Relaxed point defects in PbS3 (P21/m)

Each is one defect in a periodic cell, named by the atoms that it adds and removes. Nearby atoms may have rearranged, and its site needn't be the most stable one. Unless it was free, the lattice is the bulk crystal's, which may come from another functional.

One interstitial Cu atom (CuPb12S36, charge -1), loosely relaxed in r2SCAN+rVV10:
49
Lattice="4.0979 0 8.6314 11.1762 0 -1.1802 0 12.0465 0" pbc="T T T"
S 7.314 3.086 -0.21
S 7.081 11.183 -0.052
S 7.111 6.869 -0.01
S 0.891 7.704 -0.035
S 1.965 3.362 0.148
S 8.978 7.115 0.189
S 9.127 2.964 0.296
S 8.921 11.081 0.369
S 3.706 2.895 0.782
S 2.275 6.938 1.144
S 2.787 11.203 1.235
Cu 3.34 9.034 1.354
Pb 11.922 1.045 2.1
Pb 11.825 4.941 2.065
Pb 11.747 9.028 2.079
Pb 6.285 4.885 2.639
Pb 6.365 8.945 2.595
Pb 6.281 0.946 2.683
S 9.125 0.953 2.97
S 9.126 4.993 3.012
S 9.095 9.05 2.999
S 3.543 4.935 3.553
S 3.528 9.029 3.564
S 3.58 1.039 3.769
S 12.03 6.989 3.821
S 12.103 3 3.938
S 12.031 11.057 3.858
S 6.455 6.931 4.387
S 6.426 10.92 4.414
S 6.503 2.902 4.493
Pb 9.26 6.985 4.84
Pb 9.245 11.061 4.809
Pb 9.285 3.013 4.86
Pb 3.651 6.929 5.32
Pb 3.612 11.023 5.434
Pb 3.733 3.068 5.511
S 11.731 1.018 6.616
S 11.759 4.928 6.67
S 11.352 9.071 6.761
S 6.621 0.859 7.017
S 13.617 5.124 6.973
S 13.224 8.987 7.033
S 13.558 0.899 7.084
S 6.139 8.847 7.081
S 6.497 4.913 7.165
S 8.453 5.076 7.248
S 8.338 1.064 7.84
S 7.945 8.764 7.787
S 5.556 11.472 8.46

One interstitial Cu atom (CuPb12S36, charge -3), loosely relaxed in r2SCAN+rVV10:
49
Lattice="4.0979 0 8.6314 11.1762 0 -1.1802 0 12.0465 0" pbc="T T T"
Cu 9.756 8.667 -0.561
S 7.256 6.334 -0.548
S 7.321 2.707 -0.393
S 3.625 8.816 -0.204
S 7.273 11.012 0.002
S 1.507 11.38 0.04
S 1.898 3.389 0.205
S 9.171 10.774 0.199
S 9.061 2.986 0.386
S 8.574 7.182 0.714
S 3.648 2.937 0.82
S 1.819 7.118 1.228
S 2.984 10.882 1.151
Pb 11.916 9.069 1.961
Pb 11.895 1.178 2.078
Pb 11.782 4.948 2.058
Pb 6.241 0.957 2.634
Pb 6.406 8.955 2.614
Pb 6.399 4.928 2.651
S 9.113 1.173 2.836
S 9.144 9.121 3.145
S 9.174 5.011 3.24
S 3.556 4.928 3.476
S 3.552 9.001 3.64
S 3.563 0.977 3.683
S 12.007 7.006 3.718
S 12.042 11.229 3.799
S 12.119 3.059 4.002
S 6.472 6.947 4.424
S 6.457 10.997 4.388
S 6.52 2.897 4.47
Pb 9.311 11.244 4.754
Pb 9.327 2.996 4.951
Pb 9.32 7.086 4.971
Pb 3.653 6.902 5.326
Pb 3.806 3.033 5.41
Pb 3.63 10.976 5.449
S 12.76 9.015 6.153
S 12.442 5.252 6.619
S 11.962 1.005 6.663
S 10.924 9.374 6.782
S 13.789 0.675 7.072
S 6.525 0.847 7.13
S 6.366 8.996 7.114
S 6.339 4.923 7.201
S 8.304 5.154 7.278
S 14.043 4.596 7.539
S 8.274 1.089 7.893
S 4.563 7.654 8.53

One interstitial Cu atom (CuPb12S36, charge -2, atomic moments summing to 0.7 μB), loosely relaxed in r2SCAN+rVV10:
49
Lattice="4.0979 0 8.6314 11.1762 0 -1.1802 0 12.0465 0" pbc="T T T"
S 7.316 3.092 -0.189
S 1.215 11.565 -0.108
S 7.137 6.849 0.021
S 7.042 11.187 -0.015
S 1.944 3.449 0.103
S 9.003 7.139 0.198
S 9.137 2.954 0.288
S 8.896 11.106 0.357
S 3.639 2.904 0.798
S 2.223 6.988 1.176
Cu 3.291 9.06 1.278
S 2.52 11.182 1.328
Pb 11.813 9.002 2.045
Pb 12.015 1.048 2.113
Pb 11.869 4.938 2.084
Pb 6.327 4.847 2.62
Pb 6.387 8.945 2.567
Pb 6.308 0.943 2.697
S 9.157 0.942 2.937
S 9.168 4.964 3.025
S 9.13 9.056 2.985
S 3.592 4.925 3.528
S 3.586 9.049 3.532
S 3.635 1.048 3.818
S 12.083 6.979 3.835
S 12.081 11.049 3.857
S 12.155 3.024 3.988
S 6.502 6.9 4.328
S 6.469 10.919 4.404
S 6.545 2.891 4.515
Pb 9.29 6.993 4.844
Pb 9.302 11.057 4.793
Pb 9.311 2.983 4.87
Pb 3.711 6.943 5.285
Pb 3.772 3.095 5.531
Pb 3.686 10.986 5.454
S 11.669 1.035 6.639
S 11.783 4.936 6.686
S 11.302 9.044 6.789
S 13.507 0.873 7.047
S 13.641 5.119 6.989
S 6.096 8.781 7.002
S 13.184 8.982 7.033
S 6.452 0.861 7.095
S 6.562 4.957 7.119
S 8.529 5.033 7.23
S 7.931 8.865 7.708
S 8.192 0.996 7.894
S 4.932 7.634 8.537

One interstitial Cu atom (CuPb12S36, atomic moments summing to 0.7 μB), loosely relaxed in r2SCAN+rVV10:
49
Lattice="4.0979 0 8.6314 11.1762 0 -1.1802 0 12.0465 0" pbc="T T T"
S 4.561 8.958 -0.453
S 4.273 1.28 -0.3
S 7.288 3.073 -0.284
S 7.388 7.085 -0.076
S 7.343 10.92 -0.122
S 9.264 6.959 0.122
S 1.469 3.047 0.22
S 9.187 11.13 0.257
S 9.062 3.008 0.351
S 3.227 2.969 0.944
S 2.513 11.058 0.996
S 2.348 6.953 1.265
Cu 3.445 8.94 1.427
Pb 11.674 1.013 2.026
Pb 11.677 5.017 2.043
Pb 11.587 9.006 2.08
Pb 6.186 1.035 2.686
Pb 6.109 5.016 2.653
Pb 6.278 9.041 2.711
S 8.932 5.026 3.014
S 8.956 1.024 3.056
S 8.969 9.032 3.129
S 3.351 1.033 3.557
S 3.347 4.944 3.619
S 3.322 9.057 3.642
S 11.87 2.986 3.828
S 11.852 11.061 3.84
S 11.849 7.008 3.894
S 6.288 3.033 4.491
S 6.269 7.005 4.458
S 6.258 11.082 4.476
Pb 9.174 3.042 4.821
Pb 9.129 6.955 4.874
Pb 9.172 11.097 4.895
Pb 3.521 2.971 5.426
Pb 3.471 6.963 5.373
Pb 3.424 11.136 5.384
S 11.881 1.042 6.561
S 11.824 4.925 6.582
S 11.798 9.062 6.72
S 7.266 9.226 6.833
S 7.135 0.912 6.909
S 13.681 9.011 6.881
S 13.663 5.071 7.001
S 6.437 5.13 7.106
S 13.671 0.945 7.159
S 5.982 11.023 7.813
S 8.164 4.972 7.898
S 5.41 6.831 8.24

One interstitial Cu atom (CuPb12S36, charge +2, atomic moments summing to 0.8 μB), loosely relaxed in r2SCAN+rVV10:
49
Lattice="4.0979 0 8.6314 11.1762 0 -1.1802 0 12.0465 0" pbc="T T T"
S 7.189 7.079 -0.38
S 7.171 3.002 -0.251
S 7.23 11.114 -0.201
S 8.995 3.092 0.22
S 9.066 11.009 0.237
S 1.733 2.86 0.252
S 8.952 6.966 0.279
S 1.769 7.184 0.251
S 3.974 11.068 0.514
S 2.06 11.013 0.713
S 3.487 3.15 0.913
S 3.527 6.901 0.901
Pb 11.319 1.193 1.965
Pb 11.342 8.818 1.984
Pb 11.616 4.997 2.09
Pb 6.01 1.002 2.568
Pb 6.006 9.04 2.582
Pb 5.984 5.039 2.666
S 8.803 1.048 2.991
S 8.809 8.984 3.007
Cu 2.217 11.058 3.029
S 8.792 5.017 3.057
S 3.29 0.964 3.598
S 3.296 9.111 3.644
S 11.899 11.04 3.587
S 3.214 5.047 3.741
S 11.719 2.984 3.899
S 11.706 7.012 3.884
S 6.103 2.985 4.402
S 6.092 7.077 4.441
S 6.28 11.043 4.429
Pb 9.07 11.039 4.719
Pb 8.907 3.023 4.846
Pb 8.887 7.002 4.847
Pb 3.368 3.019 5.484
Pb 3.337 7.043 5.511
Pb 3.743 11.077 5.571
S 11.819 5.029 6.455
S 11.826 8.981 6.521
S 11.762 0.994 6.59
S 13.604 1.029 7.005
S 6.518 5.004 6.961
S 13.603 4.984 7.072
S 13.628 9.117 7.081
S 6.262 1.114 7.216
S 6.285 8.894 7.214
S 8.165 9.082 7.407
S 8.134 0.894 7.462
S 8.166 4.979 7.88

One interstitial Co atom (CoPb12S36, charge +3), relaxed in r2SCAN+rVV10:
49
Lattice="4.0979 0 8.6314 11.1762 0 -1.1802 0 12.0465 0" pbc="T T T"
S 7.502 3.126 -0.218
Co 10.462 8.739 -0.2
S 9.382 2.88 -0.057
S 7.697 10.896 0.005
S 1.44 11.486 0.285
S 7.613 6.857 0.376
S 9.532 6.885 0.362
S 4.37 2.648 0.451
S 2.485 3.138 0.564
S 2.297 7.091 0.941
S 3.161 10.944 0.906
S 9.384 10.135 1.072
Pb 11.727 4.976 2.021
Pb 11.597 0.94 2.108
Pb 12.017 8.937 2.063
Pb 6.187 4.843 2.506
Pb 5.935 8.918 2.544
Pb 6.014 0.817 2.674
S 8.825 9.132 2.835
S 8.894 0.922 3.066
S 9.047 4.772 3.084
S 3.328 4.991 3.427
S 3.293 1.01 3.54
S 3.382 9.034 3.708
S 11.841 6.986 3.777
S 11.824 10.877 3.769
S 11.913 2.688 4.318
S 6.339 6.909 4.266
S 6.287 2.86 4.39
S 6.252 10.8 4.504
Pb 9.11 6.83 4.716
Pb 9.096 11.023 4.847
Pb 8.988 2.852 4.97
Pb 3.689 3.058 5.274
Pb 3.603 6.869 5.336
Pb 3.496 11.156 5.441
S 12.182 1.292 5.9
S 13.502 9.194 6.617
S 13.92 1.384 6.781
S 13.602 5.225 6.781
S 11.72 5.116 6.873
S 6.14 9.299 6.87
S 6.339 0.945 7.142
S 11.588 9.498 7.165
S 8.197 0.835 7.539
S 6.341 4.492 7.595
S 7.788 9.351 7.831
S 7.508 6.045 8.173
S 4.853 7.686 8.381

One interstitial Co atom (CoPb12S36, charge +1, atomic moments summing to 1.9 μB), relaxed in r2SCAN+rVV10:
49
Lattice="4.0979 0 8.6314 11.1762 0 -1.1802 0 12.0465 0" pbc="T T T"
S 7.15 11.049 -0.371
S 7.196 3.155 -0.303
S 7.2 6.943 -0.227
S 8.999 2.934 0.231
S 9.042 7.108 0.173
S 8.852 11.059 0.449
S 1.766 3.062 0.487
S 1.753 6.972 0.471
S 1.666 11.05 0.687
S 3.626 3.046 0.792
S 3.61 7.015 0.793
S 3.604 11.047 0.877
Pb 11.444 1.225 2.024
Pb 11.461 8.789 2.027
Pb 11.727 5.006 2.157
Pb 6.106 1.036 2.565
Pb 6.077 5.003 2.632
Pb 6.111 8.995 2.555
Co 2.414 11.054 2.881
S 8.943 5.025 2.986
S 8.947 1.034 3.128
S 8.955 9.022 3.1
S 12.075 11.037 3.448
S 3.48 0.936 3.608
S 3.481 9.127 3.602
S 3.379 5.023 3.703
S 11.897 2.998 3.954
S 11.895 7.012 3.959
S 6.398 11.038 4.344
S 6.283 2.982 4.418
S 6.276 7.04 4.398
Pb 9.047 3.089 4.88
Pb 9.035 6.972 4.873
Pb 9.103 11.041 4.87
Pb 3.526 7.056 5.448
Pb 3.525 3 5.458
Pb 3.864 11.057 5.548
S 11.889 0.879 6.477
S 11.845 9.161 6.51
S 11.792 4.994 6.589
S 13.658 5.04 6.906
S 13.621 8.99 7.143
S 13.635 1.04 7.19
S 6.167 5.005 7.214
S 6.057 8.914 7.245
S 6.073 1.102 7.266
S 7.958 1.03 7.51
S 8.027 4.998 7.539
S 7.947 8.965 7.48

One interstitial Co atom (CoPb12S36, charge -1), loosely relaxed in r2SCAN+rVV10:
49
Lattice="4.0979 0 8.6314 11.1762 0 -1.1802 0 12.0465 0" pbc="T T T"
S 4.195 5.066 -0.392
S 4.532 9.074 -0.413
S 7.33 3.012 -0.259
S 4.061 1.139 -0.121
S 1.39 3.187 -0.139
S 7.443 7.14 -0.061
S 7.437 10.968 -0.045
S 9.32 6.954 0.137
S 9.32 11.133 0.117
S 9.14 3.009 0.274
S 2.94 2.941 0.949
S 2.359 7.276 1.25
S 2.287 10.761 1.22
Co 3.54 9.046 1.378
Pb 11.711 0.979 2.026
Pb 11.691 5.039 2.032
Pb 11.595 9.003 2.129
Pb 6.167 4.928 2.616
Pb 6.237 9.034 2.608
Pb 6.221 1.059 2.66
S 8.979 1.024 3.041
S 8.961 4.965 3.007
S 8.966 9.028 3.119
S 3.383 1.068 3.571
S 3.376 4.969 3.558
S 3.361 9.051 3.609
S 11.897 3.008 3.799
S 11.887 6.969 3.914
S 11.886 11.073 3.876
S 6.281 6.97 4.334
S 6.283 11.063 4.389
S 6.32 3.017 4.526
Pb 9.197 3.012 4.83
Pb 9.08 6.976 4.9
Pb 9.087 11.055 4.936
Pb 3.507 6.951 5.343
Pb 3.537 3.018 5.397
Pb 3.49 11.134 5.36
S 11.803 1.044 6.576
S 11.805 4.96 6.584
S 7.473 8.989 6.618
S 11.764 9.013 6.757
S 13.652 9.037 6.814
S 13.646 0.93 6.981
S 13.647 5.071 6.999
S 6.916 0.649 7.114
S 6.731 5.272 7.161
S 5.539 11.109 8.11
S 5.477 6.945 8.208

One interstitial Co atom (CoPb12S36, atomic moments summing to 1 μB), loosely relaxed in r2SCAN+rVV10:
49
Lattice="4.0979 0 8.6314 11.1762 0 -1.1802 0 12.0465 0" pbc="T T T"
S 4.468 9.048 -0.47
S 4.229 5.001 -0.336
S 7.34 3.016 -0.236
S 4.115 1.166 -0.11
S 1.411 3.163 -0.112
S 7.448 7.137 -0.084
S 7.443 10.965 -0.066
S 9.32 6.957 0.138
S 9.32 11.12 0.122
S 9.152 3.009 0.285
S 2.961 2.963 0.973
S 2.339 7.214 1.189
S 2.253 10.83 1.154
Co 3.576 9.057 1.375
Pb 11.689 1.003 2.029
Pb 11.67 5.01 2.035
Pb 11.566 9 2.086
Pb 6.202 1.041 2.689
Pb 6.159 4.953 2.657
Pb 6.275 9.026 2.67
S 8.951 4.984 3.044
S 8.967 1.019 3.054
S 8.953 9.027 3.132
S 3.361 1.067 3.57
S 3.351 4.967 3.571
S 3.292 9.041 3.583
S 11.875 3.006 3.824
S 11.857 11.058 3.844
S 11.852 6.978 3.886
S 6.262 6.99 4.408
S 6.269 11.044 4.448
S 6.3 3.013 4.53
Pb 9.18 3.011 4.844
Pb 9.125 6.96 4.895
Pb 9.147 11.088 4.907
Pb 3.519 3.013 5.414
Pb 3.468 6.94 5.357
Pb 3.463 11.134 5.359
S 11.81 1.051 6.592
S 11.812 4.95 6.599
S 7.317 9.013 6.676
S 11.797 9.014 6.723
S 13.683 9.038 6.82
S 13.654 0.949 6.992
S 13.654 5.056 7.006
S 6.99 0.738 7.094
S 6.833 5.213 7.127
S 5.611 11.155 8.009
S 5.556 6.926 8.105

One interstitial Co atom (CoPb12S36, charge +2, atomic moments summing to 2.7 μB), loosely relaxed in r2SCAN+rVV10:
49
Lattice="4.0979 0 8.6314 11.1762 0 -1.1802 0 12.0465 0" pbc="T T T"
S 7.132 11.067 -0.633
S 7.167 3.183 -0.322
S 7.144 6.893 -0.294
S 8.967 2.894 0.208
S 8.957 7.155 0.202
S 1.688 3.046 0.38
S 1.695 7.007 0.411
S 8.617 11.036 0.541
S 1.616 11.028 0.582
S 3.548 11.043 0.713
S 3.491 3.086 0.925
S 3.516 6.947 0.896
Pb 11.405 1.243 1.995
Pb 11.426 8.777 1.998
Pb 11.743 5.003 2.144
Pb 6.185 1.014 2.583
Pb 6.188 9.012 2.579
Pb 6.094 5.012 2.664
Co 2.484 11.062 2.869
S 8.949 5.029 3.003
S 8.989 9.027 3.144
S 8.972 1.035 3.162
S 12.08 11.039 3.342
S 3.494 0.894 3.599
S 3.495 9.164 3.59
S 3.378 5.025 3.735
S 11.891 2.989 3.95
S 11.889 7.017 3.944
S 6.277 2.966 4.423
S 6.267 7.058 4.421
S 6.406 11.036 4.412
Pb 9.045 3.093 4.893
Pb 9.033 6.97 4.886
Pb 9.116 11.045 4.879
Pb 3.494 3.009 5.47
Pb 3.493 7.051 5.464
Pb 3.862 11.05 5.58
S 12.013 0.822 6.41
S 11.993 9.212 6.403
S 11.792 5.014 6.613
S 13.665 5.045 6.901
S 6.305 4.993 7.124
S 6.142 1.163 7.231
S 13.68 1.12 7.279
S 6.1 8.855 7.257
S 13.658 8.926 7.277
S 7.96 9.042 7.545
S 7.982 0.944 7.613
S 8.102 5.018 7.699

One interstitial Zn atom (Pb12S36Zn, charge +2), loosely relaxed in r2SCAN+rVV10:
49
Lattice="4.0979 0 8.6314 11.1762 0 -1.1802 0 12.0465 0" pbc="T T T"
S 7.137 6.792 -0.394
S 7.204 3.197 -0.311
S 2.149 11.069 0.097
S 8.983 2.935 0.309
S 8.855 7.124 0.36
S 1.767 3.032 0.491
S 1.726 7.004 0.474
S 4.015 11.028 0.612
S 8.468 11.014 0.561
S 3.632 2.958 0.793
S 3.59 7.086 0.792
Pb 11.604 1.072 2.017
Pb 11.605 8.944 2.006
Pb 11.687 4.994 2.055
Pb 6.302 1.241 2.563
Pb 6.307 8.786 2.564
Pb 6.017 5.016 2.775
S 8.85 5.04 2.878
Zn 4.003 11.048 2.936
S 8.9 1.07 3.141
S 8.898 9.013 3.144
S 3.136 0.947 3.717
S 3.297 5.025 3.683
S 3.136 9.09 3.704
S 11.592 11.025 3.78
S 11.835 3.001 3.898
S 11.828 7.003 3.867
S 6.039 11.031 4.109
S 6.24 2.999 4.587
S 6.239 7.032 4.596
Pb 9.134 3.165 4.819
Pb 9.132 6.91 4.811
Pb 8.933 11.061 4.884
Pb 3.528 3.045 5.496
Pb 3.512 6.999 5.5
Pb 2.977 11.026 5.774
S 12.269 0.897 6.419
S 12.251 9.136 6.389
S 11.909 5.033 6.585
S 13.764 5.023 6.991
S 6.539 9.067 6.999
S 6.539 0.933 7.062
S 6.183 4.996 7.327
S 13.816 1.204 7.513
S 8.308 1.367 7.577
S 8.052 5.025 7.556
S 8.283 8.647 7.598
S 13.72 8.86 7.583
S 11.287 11.113 7.805

One interstitial Zn atom (Pb12S36Zn), loosely relaxed in r2SCAN+rVV10:
49
Lattice="4.0979 0 8.6314 11.1762 0 -1.1802 0 12.0465 0" pbc="T T T"
S 7.208 11.04 -0.175
S 7.227 3.086 -0.133
S 7.216 6.958 -0.022
S 9.094 7.023 0.2
S 1.637 3.042 0.334
S 9.055 2.994 0.327
S 9 11.054 0.423
S 3.45 2.942 0.88
Zn 3.354 8.901 1.072
S 2.57 11.24 1.164
S 2.271 6.863 1.254
Pb 11.689 9.024 2.038
Pb 11.855 1.066 2.076
Pb 11.847 4.966 2.109
Pb 6.332 1.065 2.624
Pb 6.463 8.982 2.618
Pb 6.282 5.005 2.765
S 9.138 1.052 3.011
S 9.112 5.024 3.059
S 9.14 9.024 3.14
S 3.545 9.022 3.39
S 3.562 1.064 3.601
S 3.534 4.926 3.684
S 12.016 7.045 3.843
S 12.042 11.048 3.801
S 12.088 2.964 3.975
S 6.476 11.053 4.308
S 6.505 2.97 4.548
S 6.461 7.06 4.515
Pb 9.34 3.023 4.858
Pb 9.276 6.973 4.928
Pb 9.265 11.122 4.858
Pb 3.637 11.054 5.243
Pb 3.618 7.036 5.324
Pb 3.688 2.974 5.52
S 11.809 0.96 6.648
S 11.649 4.952 6.708
S 11.712 9.094 6.671
S 6.707 0.972 6.915
S 13.52 5.052 6.946
S 6.328 4.985 7.131
S 13.548 8.94 7.097
S 13.613 1.027 7.195
S 6.035 9.399 7.183
S 8.009 9.13 7.48
S 8.151 5.001 7.706
S 8.272 1.177 7.977
S 5.54 11.231 8.202
S 5.253 6.514 8.276

One interstitial Zn atom (Pb12S36Zn, charge +1, atomic moments summing to 0.7 μB), loosely relaxed in r2SCAN+rVV10:
49
Lattice="4.0979 0 8.6314 11.1762 0 -1.1802 0 12.0465 0" pbc="T T T"
S 7.269 3.088 -0.154
S 7.229 11.049 -0.191
S 7.239 6.952 -0.038
S 9.114 7.032 0.195
S 9.094 2.972 0.315
S 1.477 3.057 0.298
S 9.02 11.048 0.41
S 3.281 2.957 0.88
S 2.594 11.199 1.079
S 2.44 6.838 1.239
Zn 3.424 8.944 1.245
Pb 11.785 1.043 2.042
Pb 11.79 4.985 2.115
Pb 11.668 9 2.057
Pb 6.311 1.088 2.633
Pb 6.466 8.989 2.634
Pb 6.261 5.017 2.762
S 9.09 1.035 3.047
S 9.074 5.007 3.074
S 9.116 9.011 3.166
S 3.508 9.042 3.507
S 3.5 1.055 3.55
S 3.497 4.962 3.676
S 11.975 11.041 3.795
S 12.024 2.96 3.92
S 11.989 7.043 3.882
S 6.419 11.07 4.317
S 6.436 7.069 4.519
S 6.457 2.979 4.564
Pb 9.32 3.016 4.872
Pb 9.269 6.945 4.939
Pb 9.233 11.116 4.864
Pb 3.541 11.113 5.284
Pb 3.578 7.009 5.376
Pb 3.636 2.972 5.473
S 11.85 0.947 6.627
S 11.711 4.941 6.7
S 11.733 9.099 6.667
S 6.689 1 6.86
S 6.447 9.329 6.926
S 13.579 5.06 6.96
S 6.316 5.064 7.092
S 13.566 8.946 7.096
S 13.651 1.023 7.182
S 8.099 4.937 7.748
S 8.253 9.067 7.66
S 8.188 1.24 8.003
S 5.598 11.062 8.103
S 5.333 6.7 8.321

One interstitial Fe atom (FePb12S36, charge +2, atomic moments summing to 3.7 μB), loosely relaxed in r2SCAN+rVV10:
49
Lattice="4.0979 0 8.6314 11.1762 0 -1.1802 0 12.0465 0" pbc="T T T"
S 7.158 11.061 -0.674
S 7.185 3.187 -0.368
S 7.168 6.898 -0.331
S 8.969 2.899 0.217
S 8.972 7.146 0.199
S 1.608 6.995 0.447
S 1.617 3.057 0.462
S 8.605 11.035 0.549
S 1.636 11.044 0.682
S 3.598 11.034 0.738
S 3.456 3.111 0.87
S 3.447 6.95 0.861
Pb 11.39 1.269 2.002
Pb 11.417 8.746 2.003
Pb 11.765 4.999 2.162
Pb 6.226 1.05 2.543
Pb 6.225 8.989 2.533
Pb 6.108 5.003 2.632
Fe 2.557 11.064 2.882
S 8.967 5.024 2.97
S 8.981 1.03 3.189
S 8.995 9.027 3.163
S 12.052 11.036 3.33
S 3.532 0.929 3.607
S 3.535 9.139 3.609
S 3.409 5.017 3.721
S 11.928 2.98 3.968
S 11.934 7.018 3.959
S 6.305 2.972 4.412
S 6.299 7.051 4.387
S 6.423 11.039 4.377
Pb 9.063 3.124 4.906
Pb 9.05 6.936 4.894
Pb 9.083 11.038 4.957
Pb 3.558 3.026 5.492
Pb 3.56 7.023 5.483
Pb 3.967 11.054 5.618
S 12.065 0.809 6.386
S 12.042 9.227 6.382
S 11.821 5.012 6.578
S 13.687 5.044 6.912
S 6.154 5.006 7.155
S 5.992 1.144 7.313
S 13.706 1.119 7.3
S 5.965 8.863 7.296
S 13.691 8.928 7.283
S 7.878 1.044 7.522
S 7.859 8.959 7.457
S 7.972 5.004 7.655

One interstitial Fe atom (FePb12S36, atomic moments summing to 3.6 μB), loosely relaxed in r2SCAN+rVV10:
49
Lattice="4.0979 0 8.6314 11.1762 0 -1.1802 0 12.0465 0" pbc="T T T"
S 7.21 3.114 -0.297
S 7.221 6.97 -0.281
S 7.207 11.027 -0.347
S 9.045 7.061 0.211
S 9.009 2.93 0.282
S 8.93 11.045 0.432
S 1.809 2.941 0.511
S 1.691 7.07 0.498
S 3.692 3.009 0.609
S 3.563 7.119 0.704
S 1.511 10.721 0.949
S 3.514 10.908 0.903
Pb 11.41 1.204 2.013
Pb 11.482 8.729 2.126
Pb 11.763 4.994 2.179
Pb 6.155 1.052 2.508
Pb 6.095 5.056 2.54
Pb 6.053 9.002 2.577
S 8.944 5.067 2.903
Fe 2.562 11.068 2.943
S 8.942 9.037 3.106
S 8.961 1.03 3.172
S 12.072 11.037 3.436
S 3.525 0.96 3.663
S 3.405 5.033 3.655
S 3.504 9.125 3.827
S 11.932 2.964 3.935
S 11.919 6.918 4.079
S 6.298 3.043 4.309
S 6.412 11.067 4.315
S 6.272 7.016 4.366
Pb 9.016 6.962 4.835
Pb 9.042 3.113 4.883
Pb 9.102 11.03 4.9
Pb 3.635 3.055 5.471
Pb 3.602 6.955 5.523
Pb 4.074 11.135 5.71
S 11.936 0.907 6.483
S 11.862 4.979 6.54
S 11.894 9.154 6.505
S 13.703 5.033 6.974
S 7.864 1.162 7.142
S 13.678 8.998 7.124
S 13.678 1.034 7.213
S 5.919 1.18 7.223
S 5.86 8.947 7.235
S 5.974 5.054 7.319
S 7.77 9.064 7.317
S 7.861 5.081 7.469

One interstitial Fe atom (FePb12S36, charge -2), loosely relaxed in r2SCAN+rVV10:
49
Lattice="4.0979 0 8.6314 11.1762 0 -1.1802 0 12.0465 0" pbc="T T T"
S 10.097 9.024 -1.03
S 7.235 6.953 -0.578
S 7.216 11.126 -0.477
S 7.191 2.976 -0.161
S 9.033 3.023 0.283
S 1.514 3.065 0.327
S 8.811 7.187 0.494
S 8.873 10.918 0.467
S 3.53 6.917 0.837
S 1.586 7.215 0.84
S 3.532 11.179 0.808
S 1.597 10.848 0.852
S 3.284 2.997 0.989
Pb 11.686 1.054 2.128
Pb 11.669 4.945 2.106
Pb 11.689 9.039 2.175
Pb 6.025 1.002 2.523
Pb 6.033 5.021 2.523
Pb 6.139 9.014 2.634
S 8.872 1.064 2.939
S 8.875 5.003 2.954
S 8.942 9.049 3.211
S 3.319 4.991 3.619
S 3.332 1.023 3.664
S 3.372 9.03 3.658
S 11.856 6.951 3.875
S 11.868 11.104 3.915
S 11.867 3.01 3.996
S 6.233 3.019 4.287
S 6.273 6.955 4.38
S 6.273 11.094 4.351
Pb 9.023 3.02 4.749
Pb 9.061 6.963 4.897
Pb 9.066 11.138 4.884
Pb 3.575 3.026 5.423
Pb 3.534 7.019 5.432
Pb 3.559 11.038 5.458
S 12.871 9.028 6.191
S 11.905 0.878 6.625
S 12.003 5.165 6.588
S 6.258 9.042 6.799
S 8.219 9.05 7.046
S 13.735 1.069 7.089
S 5.949 1.047 7.242
S 13.772 4.861 7.221
S 6.008 4.967 7.272
S 7.77 0.81 7.751
S 7.826 5.258 7.769
Fe 5.092 9.037 8.458

One interstitial Fe atom (FePb12S36, charge -1, atomic moments summing to 1.3 μB), loosely relaxed in r2SCAN+rVV10:
49
Lattice="4.0979 0 8.6314 11.1762 0 -1.1802 0 12.0465 0" pbc="T T T"
S 9.914 9.051 -0.904
S 7.228 6.931 -0.701
S 7.175 11.137 -0.521
S 7.173 2.922 -0.184
S 1.487 3.04 0.093
S 9.005 3.023 0.304
S 8.66 7.164 0.548
S 8.77 10.942 0.513
S 1.381 7.125 0.733
S 1.407 10.971 0.761
S 3.364 11.174 0.84
S 3.339 6.917 0.851
S 3.082 2.977 1.114
Pb 11.739 4.958 2.13
Pb 11.757 1.066 2.158
Pb 11.71 9.049 2.165
Pb 6.05 0.982 2.54
Pb 6.076 5.038 2.527
Pb 6.177 9.017 2.62
S 8.927 1.045 2.926
S 8.931 5.021 2.958
S 8.977 9.048 3.208
S 3.383 9.039 3.577
S 3.398 1.013 3.703
S 3.386 5.009 3.652
S 11.891 6.98 3.859
S 11.91 11.095 3.917
S 11.921 3.022 4.054
S 6.274 3.021 4.249
S 6.319 6.961 4.409
S 6.316 11.083 4.389
Pb 9.03 3.019 4.759
Pb 9.117 6.979 4.892
Pb 9.122 11.122 4.882
Pb 3.602 3.029 5.444
Pb 3.55 7.035 5.412
Pb 3.579 11.023 5.439
S 12.752 9.029 6.266
S 12.108 5.171 6.534
S 11.924 0.902 6.598
S 6.337 9.056 6.761
S 6.155 1.116 7.101
S 13.744 1.055 7.11
S 6.164 4.876 7.149
S 8.241 9.057 7.21
S 13.802 4.805 7.335
S 7.86 0.737 7.876
S 7.875 5.322 7.886
Fe 4.958 9.056 8.341

One interstitial Fe atom (FePb12S36, charge +1, atomic moments summing to 3 μB), loosely relaxed in r2SCAN+rVV10:
49
Lattice="4.0979 0 8.6314 11.1762 0 -1.1802 0 12.0465 0" pbc="T T T"
S 7.165 11.052 -0.677
S 7.167 3.172 -0.365
S 7.154 6.905 -0.336
S 8.95 7.148 0.226
S 8.943 2.881 0.255
S 1.592 7.041 0.43
S 1.575 3.054 0.467
S 8.597 11.038 0.564
S 1.584 10.979 0.73
S 3.57 11.041 0.749
S 3.424 3.088 0.833
S 3.431 6.982 0.842
Pb 11.425 1.251 2.035
Pb 11.509 8.749 2.067
Pb 11.789 5.002 2.183
Pb 6.183 9.008 2.546
Pb 6.218 1.037 2.56
Pb 6.114 5.008 2.58
Fe 2.605 11.098 2.795
S 8.982 5.016 2.916
S 8.995 1.012 3.235
S 9.012 9.031 3.152
S 12.131 11.043 3.349
S 3.575 0.95 3.647
S 3.544 9.12 3.635
S 3.436 5.019 3.693
S 11.962 2.997 3.984
S 11.96 6.976 4.023
S 6.32 7.03 4.35
S 6.336 3.007 4.384
S 6.419 11.033 4.39
Pb 9.082 3.145 4.897
Pb 9.058 6.927 4.859
Pb 9.066 11.003 4.989
Pb 3.617 3.031 5.49
Pb 3.61 7.026 5.473
Pb 3.904 11.051 5.623
S 12.091 0.816 6.382
S 12.065 9.229 6.394
S 11.849 5.007 6.583
S 13.706 5.044 6.955
S 6.083 5.028 7.183
S 5.945 8.849 7.241
S 13.712 1.122 7.334
S 5.875 1.175 7.292
S 13.706 8.921 7.31
S 7.778 1.076 7.426
S 7.851 8.936 7.381
S 7.915 5.005 7.638
